Relaxed structures: amorphous Zr65B20N15

A learned potential made each cell by melting and quenching, and DFT then relaxed it at 0 K.

A cell of the glass, with its volume free (B19N15Zr63), relaxed in r2SCAN:
97
Lattice="11.7961 0 0 0 11.7961 0 0 0 11.7961" pbc="T T T"
Zr 4.661 7.88 0.133
N 6.189 4.6 0.245
Zr 0.595 2.828 0.373
Zr 1.866 5.946 0.571
Zr 7.811 9.328 0.608
N 10.159 3.207 0.772
Zr 10.512 10.508 0.774
Zr 4.346 10.778 1.016
B 5.288 1.329 1.209
N 6.611 7.558 1.194
N 0.533 9.319 1.226
Zr 8.044 3.804 1.344
Zr 4.321 4.023 1.334
Zr 1.169 11.532 1.462
Zr 10.837 5.191 1.715
Zr 7.644 0.496 1.873
Zr 2.549 8.404 2.287
Zr 3.127 1.531 2.44
N 0.932 1.848 2.504
Zr 8.495 7.033 2.521
B 5.288 0.433 2.738
Zr 10.485 1.977 2.715
Zr 11.366 8.216 2.725
B 2.74 6.036 2.892
B 1.07 6.339 2.929
N 8.243 2.339 3.037
Zr 5.765 8.447 2.975
Zr 1.473 3.976 3.346
Zr 6.093 2.57 3.371
Zr 4.943 5.557 3.689
Zr 9.564 10.659 3.711
B 3.808 3.329 3.786
Zr 3.15 10.501 4.043
B 7.891 8.846 4.148
Zr 8.741 4.239 4.224
Zr 6.393 10.925 4.415
B 9.461 8.282 4.507
Zr 1.088 0.854 4.603
B 10.631 0.821 4.878
N 4.801 3.498 4.856
Zr 10.937 6.253 4.927
Zr 2.364 7.229 4.988
Zr 8.346 1.325 5.193
Zr 4.163 1.291 5.352
Zr 7.44 6.789 5.422
Zr 11.736 9.37 5.465
N 4.52 10.874 5.665
Zr 11.362 3.067 5.831
B 4.842 6.251 5.816
Zr 3.191 4.252 6.123
Zr 6.447 3.818 6.177
Zr 5.037 8.707 6.277
Zr 8.415 9.524 6.497
B 3.674 6.51 7.018
Zr 10.74 0.059 7.125
Zr 2.458 10.483 7.099
B 8.137 11.739 7.115
N 7.074 7.87 7.325
Zr 9.425 4.551 7.354
Zr 0.94 5.896 7.419
Zr 5.622 11.601 7.487
Zr 2.474 1.624 8.057
Zr 5.873 6.107 8.05
N 4.466 9.576 8.101
B 3.486 5.335 8.279
Zr 5.086 3.075 8.483
Zr 9.017 7.115 8.451
Zr 0.074 8.632 8.531
B 7.573 11.053 8.536
Zr 8.362 1.783 8.597
B 7.363 4.181 8.896
Zr 11.35 2.627 8.979
Zr 3.235 7.711 8.999
N 1.815 9.677 9.107
Zr 6.462 8.927 9.171
N 10.401 0.7 9.275
B 4.713 0.982 9.386
B 11.181 5.878 9.369
Zr 9.492 10.406 9.633
Zr 1.909 4.345 9.696
Zr 3.722 10.683 9.788
N 1.448 2.155 10.032
N 5.378 7.123 9.982
Zr 0.733 11.748 9.994
B 0.856 6.675 10.054
B 8.5 8.251 10.385
Zr 9.633 4.31 10.578
Zr 4.603 5.144 10.551
Zr 6.522 11.727 10.681
B 0.016 5.378 10.977
Zr 3.361 1.621 11.141
Zr 6.481 2.738 11.099
Zr 7.238 6.405 11.227
Zr 10.537 7.464 11.315
Zr 1.644 9.075 11.272
Zr 9.703 1.337 11.357
N 2.446 11.241 11.507

A cell of the glass, with its volume free (B21N15Zr67), relaxed in r2SCAN:
103
Lattice="12.0279 0 0 0 12.0279 0 0 0 12.0279" pbc="T T T"
Zr 7.705 6.649 0.288
B 1.934 2.731 0.366
Zr 8.811 2.823 0.526
B 10.947 4.426 0.533
B 5.199 6.149 0.64
B 11.947 9.364 0.644
Zr 5.196 11.336 0.972
Zr 11.75 2.332 1.248
Zr 9.662 8.897 1.228
Zr 3.785 4.153 1.6
Zr 2.499 10.097 1.573
Zr 8.257 11.855 1.552
Zr 1.097 4.969 1.748
N 4.701 9.364 1.839
Zr 2.836 1.085 2.006
Zr 6.039 2.015 2.01
Zr 11.28 11.218 2.426
Zr 6.816 4.799 2.483
B 8.525 7.132 2.525
Zr 4.208 7.326 2.503
Zr 0.908 7.95 2.5
Zr 6.938 9.018 2.642
Zr 10.014 5.142 2.725
N 6.219 11.62 2.829
B 5.028 0.391 3.393
B 11.855 3.589 3.45
B 9.03 10.299 3.499
N 9.275 11.767 3.532
Zr 9.48 1.955 3.569
B 2.425 6.044 3.689
Zr 4.55 10.159 4.026
Zr 10.114 8.235 4.143
Zr 0.429 1.242 4.173
Zr 2.133 3.641 4.213
Zr 1.226 10.31 4.54
Zr 7.537 6.452 4.551
B 5.485 7.94 4.599
Zr 7.29 11.957 4.65
N 0.539 8.229 4.665
B 8.66 4.009 4.792
Zr 4.588 5.303 4.841
Zr 0.133 6.074 4.798
Zr 3.185 0.75 5.078
Zr 6.218 2.711 5.123
B 9.609 5.407 5.313
Zr 2.812 7.94 5.399
N 10.755 1.422 5.489
N 3.153 10.57 5.644
Zr 10.284 11.332 5.575
Zr 11.263 3.566 5.772
Zr 7.366 9.238 5.944
B 1.563 2.406 6.096
N 6.911 1.075 6.575
Zr 8.98 2.055 6.692
Zr 11.968 8.544 6.73
Zr 5.35 6.954 6.834
B 5.032 4.084 6.91
Zr 5.085 11.803 6.892
Zr 7.585 4.817 6.986
Zr 9.432 7.182 6.975
Zr 2.274 5.46 7.105
B 9.621 9.574 7.288
N 1.983 7.856 7.507
Zr 0.235 1.278 7.63
Zr 2.206 10.169 7.652
Zr 3.2 2.359 7.814
Zr 8.101 11.561 7.813
N 10.779 2.741 7.894
Zr 6.346 2.422 8.256
B 8.38 9.186 8.433
Zr 10.744 4.734 8.616
N 8.807 5.852 8.606
Zr 5.953 9.914 8.896
B 4.828 0.852 9.016
Zr 3.7 7.756 9.03
Zr 11.206 10.477 8.97
Zr 4.481 4.858 9.161
Zr 6.964 7.106 9.221
N 1.539 2.139 9.25
Zr 0.792 7.118 9.275
N 2.544 5.781 9.504
N 1.414 11.055 9.462
Zr 9.872 1.756 9.811
Zr 9.697 7.517 9.978
Zr 8.233 4.399 10.101
Zr 3.706 11.225 10.177
Zr 1.34 3.989 10.34
Zr 1.151 0.782 10.796
Zr 6.727 0.761 10.801
Zr 1.552 9.318 10.907
Zr 8.067 10.071 10.937
Zr 3.826 2.112 10.993
B 10.532 3.877 10.971
B 5.437 6.355 10.975
N 5.766 10.663 10.961
B 11.159 9.078 11.137
N 8.756 0.505 11.48
Zr 2.924 6.416 11.637
Zr 5.918 3.992 11.688
Zr 10.653 11.448 11.735
B 9.662 5.205 11.846
Zr 5.164 8.628 11.773
Zr 11.604 6.756 12.024

A cell of the glass, with its volume free (B19N15Zr63), relaxed in r2SCAN:
97
Lattice="11.7528 0 0 0 11.7528 0 0 0 11.7528" pbc="T T T"
B 8.884 6.878 0.135
Zr 1.291 1.442 0.371
N 0.291 3.44 0.521
Zr 10.953 8.195 0.732
Zr 10.728 5.25 0.94
B 1.01 6.406 0.906
Zr 6.685 11.428 0.884
B 1.685 8.008 0.982
Zr 5.964 2.565 1.119
B 3.604 3.623 1.108
Zr 6.399 6.465 1.137
Zr 7.861 8.939 1.291
Zr 4.291 9.341 1.395
B 2.389 11.276 1.516
Zr 10.248 11.295 1.508
Zr 3.245 6.26 1.563
Zr 10.403 2.539 1.711
B 8.118 1.404 2.032
Zr 1.467 3.82 2.419
Zr 3.483 1.44 2.513
N 6.222 10.036 2.751
B 10.121 9.229 2.866
Zr 1.14 9.627 2.874
Zr 7.817 3.941 3.054
Zr 4.736 4.435 3.349
N 6.685 5.847 3.253
Zr 0.489 6.595 3.324
Zr 8.869 6.87 3.391
N 2.579 5.488 3.55
Zr 5.893 7.939 3.562
Zr 0.692 0.891 3.679
B 10.653 10.687 3.794
Zr 6.353 1.248 3.887
Zr 9.428 1.198 4.072
N 2.339 2.485 4.083
Zr 8.048 10.139 4.147
Zr 4.418 10.662 4.081
Zr 10.549 4.301 4.564
N 1.107 8.178 4.684
Zr 3.171 7.215 4.784
B 6.108 3.381 4.906
N 10.503 6.472 4.885
Zr 10.679 8.674 5.157
Zr 2.047 4.219 5.285
Zr 6.392 5.785 5.495
B 7.629 8.038 5.532
Zr 2.916 1.141 5.838
Zr 1.857 9.853 5.847
B 7.991 0.169 5.882
Zr 8.036 2.816 6.098
N 3.921 10.865 6.272
Zr 10.619 11.444 6.311
Zr 0.373 6.684 6.504
Zr 5.224 8.964 6.589
Zr 9.125 6.267 6.658
N 9.708 4.101 6.834
Zr 5.661 0.353 7.025
Zr 11.31 2.5 6.998
Zr 5.002 3.387 7.054
B 7.119 7.479 7.113
B 1.165 0.188 7.242
Zr 8.321 9.603 7.362
N 6.779 2.263 7.896
B 10.575 4.669 7.945
Zr 2.719 7.554 7.862
Zr 1.438 4.582 8.285
Zr 5.364 6.147 8.326
Zr 11.647 9.25 8.311
Zr 8.467 0.74 8.375
Zr 3.084 10.58 8.44
N 9.99 10.823 8.439
N 4.427 8.725 8.597
Zr 8.167 3.997 8.65
Zr 2.892 1.914 9.026
B 3.714 4.246 9.026
N 4.54 0.242 9.205
Zr 11.658 0.387 9.262
B 3.246 5.784 9.589
Zr 6.037 10.323 9.575
Zr 10.243 6.429 9.716
Zr 5.944 1.82 9.856
Zr 7.459 7.542 9.928
Zr 10.959 3.283 10.235
N 7.498 0.084 10.361
Zr 1.237 7.039 10.392
Zr 9.18 10.224 10.421
Zr 4.103 7.933 10.57
Zr 5.018 4.72 11.005
Zr 1.967 4.305 11.167
N 9.145 8.173 11.198
Zr 8.592 1.644 11.331
Zr 3.869 0.012 11.386
B 10.784 0.881 11.385
Zr 8.135 4.645 11.399
Zr 1.262 10.069 11.37
B 6.038 8.831 11.534
B 3.745 2.462 11.587

A cell of the glass, with its volume free (B21N15Zr67), relaxed in r2SCAN:
103
Lattice="12.0455 0 0 0 12.0455 0 0 0 12.0455" pbc="T T T"
N 3.424 11.24 0.111
B 3.807 5.068 0.167
Zr 8.158 4.781 0.526
B 1.893 2.142 0.673
Zr 9.765 10.314 0.736
B 6.099 1.144 0.751
B 0.85 3.469 1.095
Zr 5.696 6.152 1.052
Zr 4.154 9.344 1.129
Zr 1.324 11.374 1.228
B 10.833 0.547 1.306
Zr 10.274 3.15 1.662
N 8.222 9.247 1.836
Zr 3.973 0.546 1.933
Zr 2.735 6.692 1.929
Zr 9.495 7.23 1.864
Zr 7.02 11.24 1.975
Zr 3.19 3.707 2.052
Zr 0.089 8.749 2.389
B 11.099 11.297 2.402
Zr 6.451 2.746 2.451
B 7.657 5.888 2.666
N 4.701 7.273 2.681
Zr 0.526 1.792 2.805
Zr 0.146 5.229 2.963
Zr 6.656 8.354 2.998
B 4.981 10.652 3.043
N 1.96 0.199 3.283
Zr 9.476 0.767 3.482
B 4.626 2.048 3.736
Zr 9.482 9.594 3.804
Zr 5.702 5.522 3.914
B 10.888 7.26 3.901
B 4.43 3.63 4.021
B 11.166 3.327 4.099
Zr 8.717 3.944 4.234
Zr 2.952 10.611 4.245
B 7.499 1.874 4.327
Zr 0.123 11.218 4.404
B 5.436 9.976 4.485
B 0.746 3.401 4.75
Zr 4.172 7.929 4.684
Zr 1.336 7.789 4.807
Zr 5.704 0.28 4.937
Zr 8.514 6.825 4.95
Zr 2.729 1.661 5.001
Zr 2.843 4.897 5.338
N 7.185 5.085 5.498
Zr 11.329 4.977 5.926
N 9.181 8.854 5.94
Zr 5.809 3.273 5.983
N 2.695 9.027 6.005
Zr 7.104 9.426 5.982
N 3.637 11.979 5.959
Zr 11.39 1.777 6.064
Zr 11.145 8.069 6.172
Zr 8.316 1.49 6.409
N 3.558 3.148 6.769
Zr 9.947 10.86 6.755
Zr 5.982 6.434 6.862
Zr 4.297 10.16 6.899
Zr 1.2 10.355 6.954
N 6.158 1.328 7.084
Zr 8.494 4.597 7.278
Zr 1.505 3.409 7.542
Zr 2.918 7.357 7.664
Zr 4.037 1.143 7.75
Zr 8.708 7.756 7.927
B 11.158 3.524 8.036
N 6.339 4.42 7.958
Zr 6.772 11.566 8.09
Zr 4.251 4.452 8.53
B 11.033 11.193 8.74
Zr 0.634 1.014 8.751
N 4.851 6.638 8.873
Zr 9.808 1.264 8.972
Zr 0.238 5.847 9.008
Zr 11.802 8.879 8.997
B 4.602 11.137 9.019
Zr 6.821 2.554 9.052
Zr 5.81 8.707 9.109
B 11.992 3.378 9.553
B 1.819 7.738 9.705
Zr 6.869 5.734 9.82
N 7.74 7.963 9.922
Zr 8.806 10.188 9.853
B 7.81 0.364 9.95
Zr 9.608 4.016 10.087
Zr 2.927 9.974 10.266
Zr 3.838 6.981 10.771
Zr 9.608 7.131 10.769
Zr 11.934 11.094 10.8
Zr 2.934 0.958 10.923
N 7.471 3.596 10.867
Zr 2.011 3.983 10.969
N 4.923 9.008 11.121
Zr 5.731 11.394 11.166
Zr 11.804 1.865 11.588
Zr 5.328 3.266 11.62
Zr 0.641 8.127 11.698
Zr 8.262 1.585 11.879
Zr 7.09 8.6 11.948
Zr 11.553 5.241 12.004

A cell of the glass, with its volume free (B19N15Zr63), relaxed in r2SCAN:
97
Lattice="11.7891 0 0 0 11.7891 0 0 0 11.7891" pbc="T T T"
N 0.918 2.427 0.111
B 11.025 5.487 0.055
Zr 7.582 3.984 0.302
Zr 0.94 0.223 0.392
Zr 1.504 4.44 0.576
Zr 7.107 10.291 0.826
Zr 2.29 9.256 1.012
Zr 9.836 11.33 0.981
B 8.361 1.674 1.183
Zr 10.716 2.614 1.279
Zr 4.644 4.451 1.322
Zr 0.041 7.461 1.289
Zr 6.887 6.904 1.399
Zr 4.897 8.86 1.839
B 3.132 2.462 2.118
Zr 9.624 5.52 2.129
N 11.399 0.642 2.232
Zr 6.202 1.51 2.229
Zr 3.581 0.015 2.347
B 8.387 2.722 2.588
Zr 9.231 8.758 2.584
Zr 2.67 6.559 2.72
N 1.42 8.488 2.904
B 2.742 3.99 2.955
Zr 0.283 10.479 3.186
Zr 0.333 4.758 3.301
Zr 6.715 4.44 3.444
Zr 9.462 0.615 3.61
Zr 1.006 1.79 3.7
B 4.109 4.822 3.804
Zr 6.942 10.378 3.998
Zr 4.187 2.412 4.201
Zr 11.743 7.489 4.225
N 10.314 5.604 4.337
Zr 3.01 9.35 4.263
Zr 9.794 3.385 4.483
Zr 5.175 6.913 4.523
B 2.753 0.306 4.666
N 8.296 8.958 4.749
Zr 8.67 6.865 4.808
Zr 7.107 2.047 5.126
N 0.269 3.507 5.074
B 5.258 9.283 5.2
B 4.902 4.566 5.332
B 11.18 0.129 5.418
Zr 2.332 4.411 5.522
Zr 10.09 9.765 5.576
Zr 4.733 11.612 5.946
B 2.702 1.473 6.023
Zr 7.531 4.834 6.427
Zr 11.071 5.181 6.395
Zr 1.586 10.861 6.383
Zr 0.095 2.098 6.699
Zr 8.796 0.435 6.799
Zr 7.216 8.871 6.882
B 9.442 3.184 6.955
N 6.509 1.241 7.1
Zr 4.829 2.849 7.131
Zr 1.326 7.301 7.056
B 2.416 2.674 7.225
Zr 4.132 8.664 7.174
Zr 4.619 5.886 7.597
N 9.27 10.021 7.6
B 3.696 10.68 8.141
B 9.994 2.168 8.247
N 6.197 4.421 8.164
N 11.416 6.253 8.196
N 5.909 7.62 8.159
Zr 10.02 7.903 8.252
Zr 11.128 11.235 8.341
Zr 7.597 2.704 8.43
Zr 5.836 11.714 8.648
Zr 2.778 0.923 8.761
B 2.707 6.926 8.877
Zr 2.293 4.349 8.969
Zr 7.229 6.153 9.155
Zr 10.198 4.589 9.269
Zr 2.343 9.264 9.568
Zr 8.482 10.421 9.678
Zr 0.259 2.192 9.917
N 4.628 1.322 10.014
Zr 5.165 3.873 10.023
Zr 0.554 6.671 10.093
Zr 5.765 8.581 10.16
Zr 9.286 1.698 10.567
N 6.41 10.682 10.563
B 10.764 11.653 10.589
Zr 11.312 9.431 10.976
N 3.329 4.248 11.138
Zr 6.519 1.149 11.223
B 6.029 5.843 11.214
Zr 3.598 6.597 11.15
Zr 4.257 11.018 11.208
Zr 9.189 7.259 11.301
N 3.869 8.848 11.264
Zr 3.179 2.1 11.536
B 9.761 4.478 11.563

A cell of the glass, with its volume free (B21N15Zr67), relaxed in r2SCAN:
103
Lattice="12.0292 0 0 0 12.0292 0 0 0 12.0292" pbc="T T T"
Zr 7.471 5.142 0.01
Zr 3.512 10.618 0.253
Zr 2.342 1.703 0.628
B 1.441 7.053 0.616
N 8.128 7.203 0.632
B 0.082 5.979 0.714
N 9.573 0.871 0.821
B 6.652 3 0.838
Zr 3.635 7.604 1.365
Zr 4.593 4.2 1.644
Zr 5.151 1.113 1.67
N 2.278 3.744 1.684
Zr 0.045 3.645 1.816
Zr 9.931 6.166 1.792
Zr 8.672 8.966 1.826
Zr 11.354 0.359 2.021
Zr 0.239 8.599 1.995
Zr 9.247 2.801 2.11
Zr 8.039 11.849 2.097
Zr 6.605 7.071 2.293
B 6.712 2.678 2.469
Zr 5.232 10.037 2.494
Zr 1.698 5.784 2.727
Zr 1.987 11.234 2.946
N 10.297 7.996 2.989
N 4.792 8.069 3.28
B 5.421 2.694 3.629
Zr 7.469 4.628 3.646
B 10.566 4.349 3.717
Zr 2.755 3.013 3.756
Zr 10.444 10.122 3.89
Zr 4.576 5.942 4.105
B 0.283 4.398 4.224
B 6.512 11.154 4.183
Zr 7.471 1.385 4.337
Zr 2.857 8.473 4.351
B 1.819 0.948 4.547
N 6.71 6.551 4.464
Zr 8.72 7.432 4.535
B 8.047 10.49 4.529
Zr 4.297 0.367 4.581
B 0.52 9.065 4.618
Zr 11.653 2.17 4.73
Zr 11.517 6.747 4.745
Zr 6.016 8.692 5.114
B 11.333 9.118 5.828
Zr 0.706 11.192 5.795
Zr 2.057 5.269 5.938
Zr 5.549 2.801 6.11
Zr 9.018 3.666 6.053
B 4.352 4.913 6.142
Zr 9.682 0.317 6.159
Zr 6.577 5.78 6.455
Zr 9.149 9.403 6.63
Zr 6.601 11.434 6.553
B 7.818 1.624 6.74
Zr 2.475 2.066 6.735
N 10.741 2.256 6.723
Zr 3.585 10.477 6.78
N 0.225 6.196 6.942
Zr 1.176 8.258 7
N 5.555 9.419 7.156
Zr 4.218 7.436 7.311
B 4.599 0.711 7.353
Zr 11.795 4.001 7.509
B 1.922 0.047 7.662
N 1.959 4.09 7.866
Zr 10.332 6.648 7.865
N 9.718 4.641 8.248
B 1.454 10.623 8.223
B 4.293 2.099 8.337
Zr 11.86 0.794 8.351
Zr 4.207 4.435 8.359
N 5.775 6.193 8.51
Zr 7.083 8.014 8.459
Zr 9.45 2.512 8.659
Zr 6.517 1.636 8.761
Zr 11.243 9.769 8.847
Zr 1.691 6.082 8.941
Zr 8.814 11.601 9.028
Zr 7.663 4.979 9.095
Zr 5.596 10.298 9.168
N 11.555 2.77 9.467
Zr 3.332 0.309 9.649
Zr 1.655 2.942 9.669
Zr 2.691 9.056 9.733
N 10.978 11.611 10.057
B 7.815 9.828 10.295
Zr 4.765 6.499 10.438
Zr 10.852 4.639 10.699
Zr 9.127 7.785 10.753
Zr 11.983 7.608 10.861
Zr 4.964 2.717 11.051
B 2.389 7.203 11.178
Zr 11.112 1.529 11.262
Zr 0.703 10.846 11.311
Zr 8.126 1.798 11.408
Zr 6.294 11.684 11.391
N 4.162 0.683 11.739
Zr 2.142 4.9 11.799
Zr 6.39 8.659 11.795
Zr 9.709 10.801 11.795
B 1.781 8.669 12.003
